Relaxed surfaces of Pd3NiSi4 (C2/m)

Miller indices refer to the conventional cell with roughly a = 11.6 Å, b = 3.9 Å, c = 5.2 Å, beta = 102.0°. A slab's termination, or an adsorbate's site, needn't be the most stable one. Unless it was free, the lattice is the bulk crystal's, which may come from another functional.

A (100) slab (3 Ni, 9 Pd and 12 Si atoms), relaxed in r2SCAN with the first 10 atoms held:
24
Lattice="3.7677 0 0 0 5.1454 0 0 0 30.6712" pbc="T T F"
Si 0 4.515 11.636
Si 1.884 1.752 13.087
Ni 0 0.676 13.812
Pd 0 3.248 13.812
Si 1.884 4.744 14.537
Si 0 1.982 15.988
Pd 0 4.47 16.277
Pd 1.884 1.078 17.295
Si 1.884 3.567 17.584
Si 0 0.804 19.035
Si 0 2.762 7.45
Pd 1.884 4.215 7.79
Ni 1.884 1.71 8.057
Si 0 0.489 8.39
Si 1.884 2.938 10.085
Pd 1.884 0.234 10.319
Pd 0 1.992 11.384
Pd 1.884 2.349 19.722
Ni 1.884 4.928 19.825
Si 0 3.81 20.471
Si 1.884 0.987 21.976
Pd 1.884 3.507 22.19
Pd 0 0.124 23.119
Si 0 2.507 23.265

A (101) slab (5 Ni, 15 Pd and 20 Si atoms), relaxed in r2SCAN with the first 10 atoms held:
40
Lattice="3.7677 0 0 0 13.8233 0 0 0 24.2497" pbc="T T F"
Si 1.884 5.104 10.468
Si 0 10.982 11.568
Pd 1.884 1.14 12.032
Si 0 2.725 12.144
Pd 0 5.243 12.125
Si 0 7.76 12.106
Ni 1.884 12.154 12.125
Pd 1.884 9.346 12.218
Si 0 13.327 12.682
Si 1.884 5.381 13.781
Pd 0 2.652 7.625
Pd 1.884 12.41 7.615
Pd 1.884 6.722 7.74
Si 0 8.256 7.662
Si 0 0.155 7.796
Si 0 5.113 7.752
Ni 1.884 9.439 7.865
Si 0 10.768 8.123
Si 1.884 2.818 9.101
Pd 0 6.775 9.815
Si 1.884 13.426 9.85
Ni 0 3.95 9.892
Si 1.884 8.357 9.93
Pd 1.884 10.916 9.93
Pd 0 1.21 10.026
Pd 0 9.276 14.223
Si 1.884 2.128 14.319
Pd 1.884 13.392 14.32
Pd 0 3.71 14.435
Ni 0 6.535 14.357
Si 1.884 10.882 14.4
Si 1.884 7.667 15.149
Si 0 13.541 16.126
Ni 1.884 1.046 16.385
Pd 1.884 3.764 16.51
Si 0 5.373 16.497
Si 0 10.33 16.453
Si 0 2.229 16.588
Pd 0 7.833 16.625
Pd 1.884 11.898 16.635
